Relaxed structures: C2/m Ni3Sn4(100) on Pnma BaH2(001)

4 cells of Ni3Sn4(100) on 3 of BaH2(001), with [010] along [010]; the film is strained by +2.1% and −2.7% in the plane and +0.4% along its normal. The learned potential PET-MAD placed the film on the substrate, for up to three pairs of terminations. DFT then relaxed up to 6 Å on each side of the interface, with the rest of the substrate held and the rest of the film rigid, and the same atoms of each slab alone.

The interface (30 Ba, 60 H, 24 Ni and 32 Sn atoms), relaxed in r2SCAN+rVV10:
146
Lattice="4.1273 0 0 0 20.2392 0 0 0 43.2" pbc="T T F"
H 1.046 6.551 6.701
H 1.046 13.297 6.701
H 1.046 20.043 6.701
Ba 3.101 5.079 6.924
Ba 3.101 11.825 6.924
Ba 3.101 18.571 6.924
H 3.098 2.511 7.127
H 3.098 9.258 7.127
H 3.098 16.004 7.127
H 1.034 4.31 8.285
H 1.034 11.056 8.285
H 1.034 17.803 8.285
Ba 1.034 1.731 8.579
Ba 1.034 8.478 8.579
Ba 1.034 15.224 8.579
H 3.092 6.496 9.185
H 3.092 13.242 9.185
H 3.092 19.989 9.185
H 3.093 3.169 10.227
H 3.093 9.916 10.227
H 3.093 16.662 10.227
Ba 1.033 5.122 10.75
Ba 1.033 11.869 10.75
Ba 1.033 18.615 10.75
H 1.031 0.974 11.094
H 1.031 7.721 11.094
H 1.031 14.467 11.094
H 3.095 5.764 12.173
H 3.095 12.511 12.173
H 3.095 19.257 12.173
Ba 3.095 1.619 12.517
Ba 3.095 8.365 12.517
Ba 3.095 15.112 12.517
H 1.032 3.572 13.05
H 1.032 10.318 13.05
H 1.032 17.065 13.05
H 1.032 0.199 14.112
H 1.032 6.945 14.112
H 1.032 13.692 14.112
Ba 3.095 4.992 14.645
Ba 3.095 11.739 14.645
Ba 3.095 18.485 14.645
H 3.095 2.391 14.989
H 3.095 9.137 14.989
H 3.095 15.884 14.989
H 1.032 4.355 16.086
H 1.032 11.102 16.086
H 1.032 17.848 16.086
Ba 1.032 1.754 16.431
Ba 1.032 8.501 16.431
Ba 1.032 15.247 16.431
H 3.095 6.548 16.964
H 3.095 13.294 16.964
H 3.095 20.04 16.964
H 3.095 3.174 18.025
H 3.095 9.921 18.025
H 3.095 16.667 18.025
Ba 1.032 5.127 18.558
Ba 1.032 11.874 18.558
Ba 1.032 18.62 18.558
H 1.032 0.982 18.902
H 1.032 7.729 18.902
H 1.032 14.475 18.902
H 3.074 12.592 19.868
H 3.12 19.225 19.974
H 3.107 5.635 20.156
Ba 3.127 1.62 20.328
Ba 3.071 15.127 20.267
Ba 3.039 8.323 20.37
H 0.912 10.291 20.79
H 1.086 17.076 20.905
H 1.104 3.522 21.049
H 0.916 13.84 21.726
H 1.191 20.173 21.755
H 0.944 6.968 22.073
Ba 2.896 11.918 22.295
Ba 3.289 18.355 22.393
H 2.775 9.4 22.633
H 2.95 15.854 22.741
Ba 3.32 4.958 22.84
H 3.342 2.134 22.86
H 0.84 11.473 23.543
Ba 1.33 1.177 24.117
Ba 0.667 9.048 24.072
H 1.374 3.89 24.243
Ba 0.826 15.119 24.17
H 1.452 17.904 24.205
H 2.678 7.395 24.446
H 2.811 13.511 24.395
H 3.01 19.526 24.824
Ni 2.08 18.49 25.525
Ni 1.587 4.064 25.789
Ni 2.487 13.183 25.878
Ni 2.464 7.582 25.966
Sn 0.359 6.346 26.541
Sn 3.799 2.576 26.565
Sn 0.375 12.001 26.606
Sn 0.006 17.442 26.641
Sn 2.352 9.754 27.45
Sn 1.988 20.076 27.524
Sn 2.259 14.96 27.6
Sn 2.258 4.829 28.052
Ni 1.901 2.32 28.213
Ni 2.113 17.547 28.248
Ni 2.325 12.389 28.314
Ni 2.271 7.335 28.422
Ni 4.031 0.898 28.924
Ni 0.222 10.927 28.992
Ni 0.119 16.063 29.017
Ni 0.183 5.91 29.228
Sn 0.209 8.471 29.532
Sn 0.212 13.531 29.54
Sn 0.031 18.639 29.538
Sn 0.066 3.311 29.723
Sn 2.111 1.14 30.688
Sn 2.24 11.256 30.673
Sn 2.182 16.373 30.694
Sn 2.214 6.278 30.854
Ni 0.128 4.886 31.61
Ni 0.128 9.945 31.61
Ni 0.128 15.005 31.61
Ni 0.128 20.065 31.61
Sn 2.193 3.56 32.488
Sn 2.193 8.62 32.488
Sn 2.193 13.68 32.488
Sn 2.193 18.74 32.488
Sn 0.131 1.288 33.655
Sn 0.131 6.347 33.655
Sn 0.131 11.407 33.655
Sn 0.131 16.467 33.655
Ni 0.129 3.833 34.09
Ni 0.129 8.893 34.09
Ni 0.129 13.953 34.09
Ni 0.129 19.013 34.09
Ni 2.192 2.366 34.855
Ni 2.192 7.426 34.855
Ni 2.192 12.485 34.855
Ni 2.192 17.545 34.855
Sn 2.191 4.936 35.605
Sn 2.191 9.995 35.605
Sn 2.191 15.055 35.605
Sn 2.191 20.115 35.605
Sn 0.127 2.774 36.557
Sn 0.127 7.834 36.557
Sn 0.127 12.894 36.557
Sn 0.127 17.954 36.557

The strained slab of C2/m Ni3Sn4(100) alone (24 Ni and 32 Sn atoms), relaxed in r2SCAN+rVV10:
56
Lattice="4.1273 0 0 0 20.2392 0 0 0 25.6" pbc="T T F"
Sn 0.088 5.618 7.296
Ni 2.147 3.935 7.628
Ni 2.151 13.139 7.805
Ni 2.144 18.226 7.782
Ni 2.152 6.802 8.056
Sn 0.083 2.359 8.268
Sn 0.087 11.893 8.386
Sn 0.081 17.049 8.4
Sn 2.157 9.665 9.179
Sn 2.145 20.123 9.318
Sn 2.147 14.962 9.443
Sn 2.15 4.969 9.799
Ni 2.148 2.405 9.994
Ni 2.149 12.382 10.159
Ni 2.146 17.512 10.184
Ni 2.154 7.407 10.357
Ni 0.084 0.93 10.727
Ni 0.086 10.963 10.797
Ni 0.083 16.034 10.835
Ni 0.088 5.958 11.029
Sn 0.09 8.513 11.317
Sn 0.083 18.663 11.292
Sn 0.084 3.381 11.407
Sn 0.085 13.52 11.356
Sn 2.147 1.172 12.458
Sn 2.148 11.253 12.481
Sn 2.147 16.382 12.526
Sn 2.15 6.276 12.685
Ni 0.084 4.901 13.392
Ni 0.084 9.96 13.392
Ni 0.084 15.02 13.392
Ni 0.084 20.08 13.392
Sn 2.149 3.575 14.271
Sn 2.149 8.635 14.271
Sn 2.149 13.695 14.271
Sn 2.149 18.755 14.271
Sn 0.086 1.303 15.437
Sn 0.086 6.362 15.437
Sn 0.086 11.422 15.437
Sn 0.086 16.482 15.437
Ni 0.085 3.848 15.872
Ni 0.085 8.908 15.872
Ni 0.085 13.968 15.872
Ni 0.085 19.027 15.872
Ni 2.148 2.381 16.637
Ni 2.148 7.44 16.637
Ni 2.148 12.5 16.637
Ni 2.148 17.56 16.637
Sn 2.147 4.95 17.388
Sn 2.147 10.01 17.388
Sn 2.147 15.07 17.388
Sn 2.147 20.13 17.388
Sn 0.082 2.789 18.34
Sn 0.082 7.849 18.34
Sn 0.082 12.909 18.34
Sn 0.082 17.968 18.34

The interface (30 Ba, 60 H, 24 Ni and 32 Sn atoms), relaxed in r2SCAN+rVV10:
146
Lattice="4.1273 0 0 0 20.2392 0 0 0 43.2" pbc="T T F"
H 1.046 6.551 6.521
H 1.046 13.297 6.521
H 1.046 20.043 6.521
Ba 3.101 5.079 6.744
Ba 3.101 11.825 6.744
Ba 3.101 18.571 6.744
H 3.098 2.511 6.947
H 3.098 9.258 6.947
H 3.098 16.004 6.947
H 1.034 4.31 8.105
H 1.034 11.056 8.105
H 1.034 17.803 8.105
Ba 1.034 1.731 8.4
Ba 1.034 8.478 8.4
Ba 1.034 15.224 8.4
H 3.092 6.496 9.005
H 3.092 13.242 9.005
H 3.092 19.989 9.005
H 3.093 3.169 10.048
H 3.093 9.916 10.048
H 3.093 16.662 10.048
Ba 1.033 5.122 10.57
Ba 1.033 11.869 10.57
Ba 1.033 18.615 10.57
H 1.031 0.974 10.914
H 1.031 7.721 10.914
H 1.031 14.467 10.914
H 3.095 5.764 11.993
H 3.095 12.511 11.993
H 3.095 19.257 11.993
Ba 3.095 1.619 12.337
Ba 3.095 8.365 12.337
Ba 3.095 15.112 12.337
H 1.032 3.572 12.87
H 1.032 10.318 12.87
H 1.032 17.065 12.87
H 1.032 0.199 13.932
H 1.032 6.945 13.932
H 1.032 13.692 13.932
Ba 3.095 4.992 14.465
Ba 3.095 11.739 14.465
Ba 3.095 18.485 14.465
H 3.095 2.391 14.809
H 3.095 9.137 14.809
H 3.095 15.884 14.809
H 1.032 4.355 15.906
H 1.032 11.102 15.906
H 1.032 17.848 15.906
Ba 1.032 1.754 16.251
Ba 1.032 8.501 16.251
Ba 1.032 15.247 16.251
H 3.095 6.548 16.784
H 3.095 13.294 16.784
H 3.095 20.04 16.784
H 3.095 3.174 17.845
H 3.095 9.921 17.845
H 3.095 16.667 17.845
Ba 1.032 5.127 18.378
Ba 1.032 11.874 18.378
Ba 1.032 18.62 18.378
H 1.032 0.982 18.722
H 1.032 7.729 18.722
H 1.032 14.475 18.722
H 3.095 12.56 19.724
H 3.095 19.191 19.794
H 3.095 5.747 19.969
Ba 3.095 1.586 20.119
Ba 3.095 15.148 20.053
Ba 3.095 8.382 20.285
H 1.032 3.516 20.679
H 1.031 17.03 20.651
H 1.032 10.42 20.81
H 1.031 0.021 21.605
H 1.031 13.789 21.562
H 1.032 7.192 21.997
Ba 3.095 12.07 22.169
Ba 3.095 18.357 22.234
Ba 3.095 4.871 22.519
H 3.095 2.127 22.641
H 3.094 15.676 22.556
H 3.096 9.574 22.676
H 1.031 3.921 23.628
H 1.031 17.805 23.619
H 1.032 11.936 23.783
Ba 1.031 1.34 23.922
Ba 1.031 15.248 24.036
Ba 1.032 9.2 24.09
H 3.096 7.213 24.367
H 3.095 19.997 24.995
H 3.094 14.391 25.239
Sn 3.095 17.442 25.989
Sn 3.096 7.17 26.23
Sn 3.096 12.15 26.16
Sn 3.095 2.34 26.376
Ni 3.095 19.926 26.566
Ni 3.095 14.621 26.738
Ni 3.096 9.664 26.89
Ni 3.096 4.723 27.001
Ni 1.032 8.221 27.505
Ni 1.032 18.328 27.477
Ni 1.032 13.248 27.579
Ni 1.032 3.169 27.711
Sn 1.032 15.831 27.799
Sn 1.032 0.62 27.861
Sn 1.032 10.757 27.946
Sn 1.032 5.712 27.958
Sn 3.095 18.606 29.035
Sn 3.096 8.519 29.221
Sn 3.095 13.576 29.168
Sn 3.096 3.433 29.31
Ni 1.032 7.179 30.021
Ni 1.032 12.226 30.041
Ni 1.032 17.283 29.976
Ni 1.032 2.04 30.058
Sn 3.095 0.692 30.856
Sn 3.095 5.835 30.886
Sn 3.095 10.889 30.874
Sn 3.095 15.955 30.853
Sn 1.033 3.607 32.035
Sn 1.033 8.667 32.035
Sn 1.033 13.727 32.035
Sn 1.033 18.787 32.035
Ni 1.03 1.068 32.546
Ni 1.03 6.128 32.546
Ni 1.03 11.188 32.546
Ni 1.03 16.247 32.546
Ni 3.096 4.703 33.328
Ni 3.096 9.763 33.328
Ni 3.096 14.823 33.328
Ni 3.096 19.883 33.328
Sn 3.097 2.163 33.883
Sn 3.097 7.223 33.883
Sn 3.097 12.283 33.883
Sn 3.097 17.343 33.883
Sn 1.034 0.043 35.067
Sn 1.034 5.103 35.067
Sn 1.034 10.163 35.067
Sn 1.034 15.223 35.067
Ni 3.096 3.691 35.78
Ni 3.096 8.751 35.78
Ni 3.096 13.811 35.78
Ni 3.096 18.871 35.78
Sn 1.032 2.535 36.71
Sn 1.032 7.595 36.71
Sn 1.032 12.654 36.71
Sn 1.032 17.714 36.71

The strained slab of C2/m Ni3Sn4(100) alone (24 Ni and 32 Sn atoms), relaxed in r2SCAN+rVV10:
56
Lattice="4.1273 0 0 0 20.2392 0 0 0 24" pbc="T T F"
Sn 3.099 2.208 6.811
Sn 3.098 7.268 6.811
Sn 3.098 12.328 6.811
Sn 3.098 17.388 6.811
Ni 3.098 4.679 7.441
Ni 3.098 9.739 7.441
Ni 3.098 14.799 7.441
Ni 3.098 19.859 7.441
Ni 1.035 3.207 8.159
Ni 1.035 8.267 8.159
Ni 1.035 13.327 8.159
Ni 1.035 18.386 8.159
Sn 1.035 0.677 8.452
Sn 1.035 5.737 8.451
Sn 1.035 10.796 8.452
Sn 1.035 15.856 8.451
Sn 3.098 3.481 9.784
Sn 3.098 8.541 9.783
Sn 3.098 13.601 9.784
Sn 3.098 18.661 9.783
Ni 1.035 2.125 10.588
Ni 1.035 7.185 10.588
Ni 1.035 12.244 10.588
Ni 1.035 17.304 10.588
Sn 3.098 0.78 11.444
Sn 3.098 5.84 11.445
Sn 3.098 10.9 11.444
Sn 3.098 15.96 11.445
Sn 1.036 3.626 12.609
Sn 1.036 8.686 12.609
Sn 1.036 13.746 12.609
Sn 1.036 18.806 12.609
Ni 1.033 1.087 13.119
Ni 1.033 6.147 13.119
Ni 1.033 11.207 13.119
Ni 1.033 16.267 13.119
Ni 3.099 4.723 13.902
Ni 3.099 9.782 13.902
Ni 3.099 14.842 13.902
Ni 3.099 19.902 13.902
Sn 3.1 2.182 14.457
Sn 3.1 7.242 14.457
Sn 3.1 12.302 14.457
Sn 3.1 17.362 14.457
Sn 1.038 0.062 15.641
Sn 1.038 5.122 15.641
Sn 1.038 10.182 15.641
Sn 1.038 15.242 15.641
Ni 3.099 3.71 16.354
Ni 3.099 8.77 16.354
Ni 3.099 13.83 16.354
Ni 3.099 18.89 16.354
Sn 1.035 2.554 17.283
Sn 1.035 7.614 17.283
Sn 1.035 12.673 17.283
Sn 1.035 17.733 17.283

The interface (30 Ba, 60 H, 24 Ni and 32 Sn atoms), relaxed in r2SCAN+rVV10:
146
Lattice="4.1273 0 0 0 20.2392 0 0 0 44.8" pbc="T T F"
H 1.046 6.551 7.238
H 1.046 13.297 7.238
H 1.046 20.043 7.238
Ba 3.101 5.079 7.461
Ba 3.101 11.825 7.461
Ba 3.101 18.571 7.461
H 3.098 2.511 7.663
H 3.098 9.258 7.663
H 3.098 16.004 7.663
H 1.034 4.31 8.822
H 1.034 11.056 8.822
H 1.034 17.803 8.822
Ba 1.034 1.731 9.116
Ba 1.034 8.478 9.116
Ba 1.034 15.224 9.116
H 3.092 6.496 9.722
H 3.092 13.242 9.722
H 3.092 19.989 9.722
H 3.093 3.169 10.764
H 3.093 9.916 10.764
H 3.093 16.662 10.764
Ba 1.033 5.122 11.287
Ba 1.033 11.869 11.287
Ba 1.033 18.615 11.287
H 1.031 0.974 11.63
H 1.031 7.721 11.63
H 1.031 14.467 11.63
H 3.095 5.764 12.71
H 3.095 12.511 12.71
H 3.095 19.257 12.71
Ba 3.095 1.619 13.054
Ba 3.095 8.365 13.054
Ba 3.095 15.112 13.054
H 1.032 3.572 13.587
H 1.032 10.318 13.587
H 1.032 17.065 13.587
H 1.032 0.199 14.648
H 1.032 6.945 14.648
H 1.032 13.692 14.648
Ba 3.095 4.992 15.181
Ba 3.095 11.739 15.181
Ba 3.095 18.485 15.181
H 3.095 2.391 15.526
H 3.095 9.137 15.526
H 3.095 15.884 15.526
H 1.032 4.355 16.623
H 1.032 11.102 16.623
H 1.032 17.848 16.623
Ba 1.032 1.754 16.967
Ba 1.032 8.501 16.967
Ba 1.032 15.247 16.967
H 3.095 6.548 17.5
H 3.095 13.294 17.5
H 3.095 20.04 17.5
H 3.095 3.174 18.562
H 3.095 9.921 18.562
H 3.095 16.667 18.562
Ba 1.032 5.127 19.095
Ba 1.032 11.874 19.095
Ba 1.032 18.62 19.095
H 1.032 0.982 19.439
H 1.032 7.729 19.439
H 1.032 14.475 19.439
H 3.095 19.253 20.435
H 3.095 12.559 20.523
H 3.095 5.715 20.629
Ba 3.095 1.597 20.838
Ba 3.095 8.343 20.886
Ba 3.095 15.153 20.895
H 1.031 17.038 21.342
H 1.031 3.536 21.367
H 1.031 10.323 21.505
H 1.03 0.102 22.285
H 1.031 13.874 22.53
H 1.031 7.002 22.568
Ba 3.094 18.461 22.831
Ba 3.094 11.983 23.005
Ba 3.093 4.78 23.137
H 3.094 9.388 23.264
H 3.093 2.084 23.392
H 3.094 15.886 23.483
H 1.03 3.926 24.309
H 1.03 18.025 24.268
H 1.03 11.378 24.419
Ba 1.03 8.857 24.522
Ba 1.029 1.31 24.774
Ba 1.03 15.573 25.01
H 3.092 19.819 25.12
H 3.093 13.499 25.262
H 3.094 7.182 25.369
Sn 3.092 18.488 26.538
Sn 3.092 2.973 27.008
Sn 3.092 13.097 27.087
Sn 3.093 7.735 27.171
Ni 1.029 9.022 27.904
Ni 1.028 19.334 27.928
Ni 1.028 4.054 28.015
Ni 1.028 14.286 28.064
Sn 3.092 10.514 28.504
Sn 3.092 0.478 28.673
Sn 3.092 15.717 28.668
Sn 3.092 5.415 28.773
Sn 1.028 2.568 29.928
Sn 1.028 17.793 29.858
Sn 1.028 7.644 29.964
Sn 1.028 12.727 29.95
Ni 1.028 10.211 30.189
Ni 1.028 0.075 30.367
Ni 1.028 5.139 30.4
Ni 1.028 15.27 30.431
Ni 3.092 11.617 31.225
Ni 3.092 16.704 31.218
Ni 3.091 1.493 31.278
Ni 3.092 6.571 31.266
Sn 3.092 4.054 31.747
Sn 3.092 9.141 31.71
Sn 3.092 14.182 31.716
Sn 3.092 19.233 31.71
Sn 1.028 1.194 32.902
Sn 1.028 6.254 32.902
Sn 1.028 11.314 32.902
Sn 1.028 16.374 32.902
Ni 3.093 2.534 33.722
Ni 3.093 7.594 33.722
Ni 3.093 12.654 33.722
Ni 3.093 17.714 33.722
Sn 1.031 3.865 34.576
Sn 1.031 8.925 34.576
Sn 1.031 13.985 34.576
Sn 1.031 19.044 34.576
Sn 3.095 1.145 35.889
Sn 3.095 6.205 35.889
Sn 3.095 11.264 35.889
Sn 3.095 16.324 35.889
Ni 3.093 3.663 36.162
Ni 3.093 8.722 36.162
Ni 3.093 13.782 36.162
Ni 3.093 18.842 36.162
Ni 1.032 0.064 36.864
Ni 1.032 5.124 36.864
Ni 1.032 10.184 36.864
Ni 1.032 15.243 36.864
Sn 1.031 2.654 37.622
Sn 1.031 7.713 37.622
Sn 1.031 12.773 37.622
Sn 1.031 17.833 37.622

The strained slab of C2/m Ni3Sn4(100) alone (24 Ni and 32 Sn atoms), relaxed in r2SCAN+rVV10:
56
Lattice="4.1273 0 0 0 20.2392 0 0 0 24" pbc="T T F"
Sn 3.088 2.951 6.68
Sn 3.088 8.011 6.679
Sn 3.087 13.071 6.68
Sn 3.088 18.131 6.679
Ni 1.024 4.114 7.623
Ni 1.024 9.174 7.623
Ni 1.024 14.234 7.623
Ni 1.024 19.294 7.623
Sn 3.088 0.511 8.356
Sn 3.088 5.571 8.356
Sn 3.088 10.63 8.356
Sn 3.088 15.69 8.356
Sn 1.025 2.621 9.562
Sn 1.025 7.681 9.562
Sn 1.025 12.74 9.562
Sn 1.024 17.8 9.562
Ni 1.024 0.107 10.037
Ni 1.024 5.167 10.037
Ni 1.024 10.227 10.037
Ni 1.024 15.287 10.037
Ni 3.088 1.522 10.91
Ni 3.088 6.582 10.91
Ni 3.088 11.641 10.91
Ni 3.088 16.701 10.91
Sn 3.088 4.077 11.378
Sn 3.088 9.136 11.378
Sn 3.088 14.196 11.378
Sn 3.088 19.256 11.378
Sn 1.024 1.208 12.562
Sn 1.024 6.268 12.562
Sn 1.024 11.328 12.562
Sn 1.024 16.388 12.562
Ni 3.09 2.549 13.383
Ni 3.09 7.608 13.383
Ni 3.09 12.668 13.383
Ni 3.09 17.728 13.383
Sn 1.028 3.879 14.237
Sn 1.028 8.939 14.237
Sn 1.028 13.999 14.237
Sn 1.028 19.059 14.237
Sn 3.091 1.159 15.55
Sn 3.091 6.219 15.55
Sn 3.091 11.279 15.55
Sn 3.091 16.338 15.55
Ni 3.09 3.677 15.823
Ni 3.09 8.737 15.823
Ni 3.09 13.796 15.823
Ni 3.09 18.856 15.823
Ni 1.029 0.078 16.525
Ni 1.029 5.138 16.525
Ni 1.029 10.198 16.525
Ni 1.029 15.258 16.525
Sn 1.027 2.668 17.282
Sn 1.027 7.728 17.282
Sn 1.027 12.787 17.282
Sn 1.027 17.847 17.282
